Relaxed structures: La(111) on ZrC(110) (rock salt structure)

The metal film is strained to fit the substrate, and the learned potential PET-MAD placed it. DFT then relaxed the substrate's upper half and the film's two nearest planes, with the rest of the film rigid.

The interface (30 C, 32 La and 30 Zr atoms), relaxed in r2SCAN+rVV10:
92
Lattice="6.651 0 0 0 14.109 0 0 0 29.0423" pbc="T T F"
C 1.662 0 5.5
C 4.987 0 5.5
Zr 1.665 2.353 5.546
Zr 4.991 2.353 5.546
C 1.662 4.703 5.5
C 4.987 4.703 5.5
Zr 1.665 7.056 5.546
Zr 4.991 7.056 5.546
C 1.662 9.406 5.5
C 4.987 9.406 5.5
Zr 1.665 11.759 5.546
Zr 4.991 11.759 5.546
C 0.001 2.353 7.003
C 3.327 2.353 7.003
C 0.001 7.056 7.003
C 3.327 7.056 7.003
C 0.001 11.759 7.003
C 3.327 11.759 7.003
Zr 0.001 0.001 7.051
Zr 3.327 0.001 7.051
Zr 0.001 4.704 7.051
Zr 3.327 4.704 7.051
Zr 0.001 9.407 7.051
Zr 3.327 9.407 7.051
C 1.663 0 8.739
C 4.988 0 8.739
Zr 1.663 2.352 8.739
Zr 4.988 2.352 8.739
C 1.663 4.703 8.739
C 4.988 4.703 8.739
Zr 1.663 7.054 8.739
Zr 4.988 7.054 8.739
C 1.663 9.406 8.739
C 4.988 9.406 8.739
Zr 1.663 11.758 8.739
Zr 4.988 11.758 8.739
Zr 3.324 0.009 10.377
Zr 6.649 0.004 10.368
C 6.65 2.348 10.438
C 3.323 2.35 10.436
Zr 3.324 4.697 10.394
Zr 6.65 4.708 10.395
C 3.324 7.058 10.439
C 6.648 7.056 10.436
Zr 3.324 9.402 10.369
Zr 6.65 9.397 10.377
C 0 11.761 10.402
C 3.326 11.754 10.402
Zr 1.664 11.764 11.888
Zr 4.989 11.751 11.889
Zr 1.642 2.343 11.951
Zr 5.006 2.348 11.95
Zr 1.679 7.057 11.951
Zr 4.967 7.063 11.951
C 1.659 4.693 12.114
C 4.984 4.712 12.114
C 1.651 9.416 12.101
C 4.996 9.42 12.114
C 1.671 14.095 12.113
C 4.978 14.1 12.098
La 3.333 0.065 14.002
La 3.317 4.409 14.022
La 6.641 5.004 14.022
La 0.005 9.35 14.002
La 3.288 9.76 13.955
La 6.614 13.757 13.951
La 6.484 2.231 15.669
La 3.148 7.169 15.666
La 1.718 12.361 17.043
La 4.969 11.033 17.1
La 2.263 1.952 17.384
La 5.59 7.4 17.367
La 5.06 4.053 17.848
La 1.736 5.325 17.84
La 5.252 0.047 17.91
La 1.878 9.376 17.954
La 3.472 0.233 20.646
La 0.146 1.997 20.646
La 3.472 3.761 20.646
La 0.146 5.524 20.646
La 3.472 7.288 20.646
La 0.146 9.051 20.646
La 3.472 10.815 20.646
La 0.146 12.579 20.646
La 5.689 0.233 23.666
La 2.363 1.997 23.666
La 5.689 3.761 23.666
La 2.363 5.524 23.666
La 5.689 7.288 23.666
La 2.363 9.051 23.666
La 5.689 10.815 23.666
La 2.363 12.579 23.666

The substrate's slab alone (30 C and 30 Zr atoms), relaxed in r2SCAN+rVV10:
60
Lattice="6.651 0 0 0 14.109 0 0 0 29.0423" pbc="T T F"
C 1.662 0 5.5
C 4.987 0 5.5
Zr 1.665 2.353 5.546
Zr 4.991 2.353 5.546
C 1.662 4.703 5.5
C 4.987 4.703 5.5
Zr 1.665 7.056 5.546
Zr 4.991 7.056 5.546
C 1.662 9.406 5.5
C 4.987 9.406 5.5
Zr 1.665 11.759 5.546
Zr 4.991 11.759 5.546
C 0.001 2.353 7.003
C 3.327 2.353 7.003
C 0.001 7.056 7.003
C 3.327 7.056 7.003
C 0.001 11.759 7.003
C 3.327 11.759 7.003
Zr 0.001 0.001 7.051
Zr 3.327 0.001 7.051
Zr 0.001 4.704 7.051
Zr 3.327 4.704 7.051
Zr 0.001 9.407 7.051
Zr 3.327 9.407 7.051
C 1.663 0 8.739
C 4.988 0 8.739
Zr 1.663 2.352 8.739
Zr 4.988 2.352 8.739
C 1.663 4.703 8.739
C 4.988 4.703 8.739
Zr 1.663 7.054 8.739
Zr 4.988 7.054 8.739
C 1.663 9.406 8.739
C 4.988 9.406 8.739
Zr 1.663 11.758 8.739
Zr 4.988 11.758 8.739
Zr 3.324 0 10.433
Zr 6.65 -0.001 10.434
Zr 0.001 4.704 10.435
Zr 3.327 4.702 10.435
Zr 3.325 9.406 10.435
Zr 6.649 9.405 10.433
C 3.325 2.35 10.464
C 6.65 2.351 10.462
C 0 7.055 10.464
C 3.324 7.054 10.463
C 3.324 11.758 10.462
C 6.65 11.756 10.462
Zr 4.989 2.344 11.929
Zr 1.661 2.355 11.928
Zr 4.986 7.05 11.928
Zr 1.664 7.061 11.929
Zr 1.661 11.76 11.926
Zr 4.987 11.754 11.926
C 4.996 0.162 11.972
C 1.651 4.537 11.974
C 4.976 4.869 11.971
C 1.67 9.243 11.974
C 4.981 9.569 11.966
C 1.658 13.945 11.969

The strained film alone (32 La atoms), relaxed in r2SCAN+rVV10:
32
Lattice="6.651 0 0 0 14.109 0 0 0 29.0423" pbc="T T F"
La 3.09 10.73 14.412
La 6.44 12.687 14.395
La 6.567 5.466 14.541
La 3.263 3.852 14.562
La 3.271 0.284 14.656
La 6.574 9.056 14.669
La 6.456 1.96 15.037
La 3.094 7.368 15.045
La 4.907 10.818 17.284
La 1.587 12.639 17.281
La 1.986 2.052 17.538
La 5.299 7.276 17.528
La 4.964 3.989 17.609
La 1.637 5.334 17.616
La 1.601 9.365 17.662
La 4.947 14.084 17.665
La 3.472 0.233 20.646
La 0.146 1.997 20.646
La 3.472 3.761 20.646
La 0.146 5.524 20.646
La 3.472 7.288 20.646
La 0.146 9.051 20.646
La 3.472 10.815 20.646
La 0.146 12.579 20.646
La 5.689 0.233 23.666
La 2.363 1.997 23.666
La 5.689 3.761 23.666
La 2.363 5.524 23.666
La 5.689 7.288 23.666
La 2.363 9.051 23.666
La 5.689 10.815 23.666
La 2.363 12.579 23.666

The substrate's slab alone (30 C and 30 Zr atoms), relaxed in r2SCAN+rVV10:
60
Lattice="6.651 0 0 0 14.109 0 0 0 29.0423" pbc="T T F"
C 1.662 0 5.5
C 4.987 0 5.5
Zr 1.665 2.353 5.546
Zr 4.991 2.353 5.546
C 1.662 4.703 5.5
C 4.987 4.703 5.5
Zr 1.665 7.056 5.546
Zr 4.991 7.056 5.546
C 1.662 9.406 5.5
C 4.987 9.406 5.5
Zr 1.665 11.759 5.546
Zr 4.991 11.759 5.546
C 0.001 2.353 7.003
C 3.327 2.353 7.003
C 0.001 7.056 7.003
C 3.327 7.056 7.003
C 0.001 11.759 7.003
C 3.327 11.759 7.003
Zr 0.001 0.001 7.051
Zr 3.327 0.001 7.051
Zr 0.001 4.704 7.051
Zr 3.327 4.704 7.051
Zr 0.001 9.407 7.051
Zr 3.327 9.407 7.051
C 1.663 0 8.739
C 4.988 0 8.739
Zr 1.663 2.352 8.739
Zr 4.988 2.352 8.739
C 1.663 4.703 8.739
C 4.988 4.703 8.739
Zr 1.663 7.054 8.739
Zr 4.988 7.054 8.739
C 1.663 9.406 8.739
C 4.988 9.406 8.739
Zr 1.663 11.758 8.739
Zr 4.988 11.758 8.739
Zr 0.001 0.001 10.425
Zr 3.326 0.001 10.425
Zr 0.001 4.704 10.425
Zr 3.326 4.704 10.425
Zr 0.001 9.407 10.425
Zr 3.326 9.407 10.425
C 0.002 2.353 10.473
C 3.327 2.353 10.473
C 0.002 7.056 10.473
C 3.327 7.056 10.473
C 0.002 11.759 10.473
C 3.327 11.759 10.473
Zr 1.666 2.352 11.93
Zr 4.991 2.352 11.93
Zr 1.666 7.055 11.93
Zr 4.991 7.055 11.93
Zr 1.666 11.758 11.93
Zr 4.991 11.758 11.93
C 1.662 0.001 11.975
C 4.987 0.001 11.975
C 1.662 4.704 11.975
C 4.987 4.704 11.975
C 1.662 9.407 11.975
C 4.987 9.407 11.975

The strained film alone (32 La atoms), relaxed in r2SCAN+rVV10:
32
Lattice="6.651 0 0 0 14.109 0 0 0 29.0423" pbc="T T F"
La 3.657 0.311 13.658
La 0.331 2.075 13.658
La 3.657 3.838 13.658
La 0.331 5.602 13.658
La 3.657 7.366 13.658
La 0.331 9.129 13.658
La 3.657 10.893 13.658
La 0.331 12.656 13.658
La 5.629 0.305 16.527
La 2.303 2.068 16.527
La 5.629 3.832 16.527
La 2.303 5.596 16.527
La 5.629 7.359 16.527
La 2.303 9.123 16.527
La 5.629 10.887 16.527
La 2.303 12.65 16.527
La 1.135 0.313 19.609
La 4.46 2.077 19.609
La 1.135 3.84 19.609
La 4.46 5.604 19.609
La 1.135 7.368 19.609
La 4.46 9.131 19.609
La 1.135 10.895 19.609
La 4.46 12.658 19.609
La 3.352 0.313 22.628
La 0.026 2.077 22.628
La 3.352 3.84 22.628
La 0.026 5.604 22.628
La 3.352 7.368 22.628
La 0.026 9.131 22.628
La 3.352 10.895 22.628
La 0.026 12.658 22.628
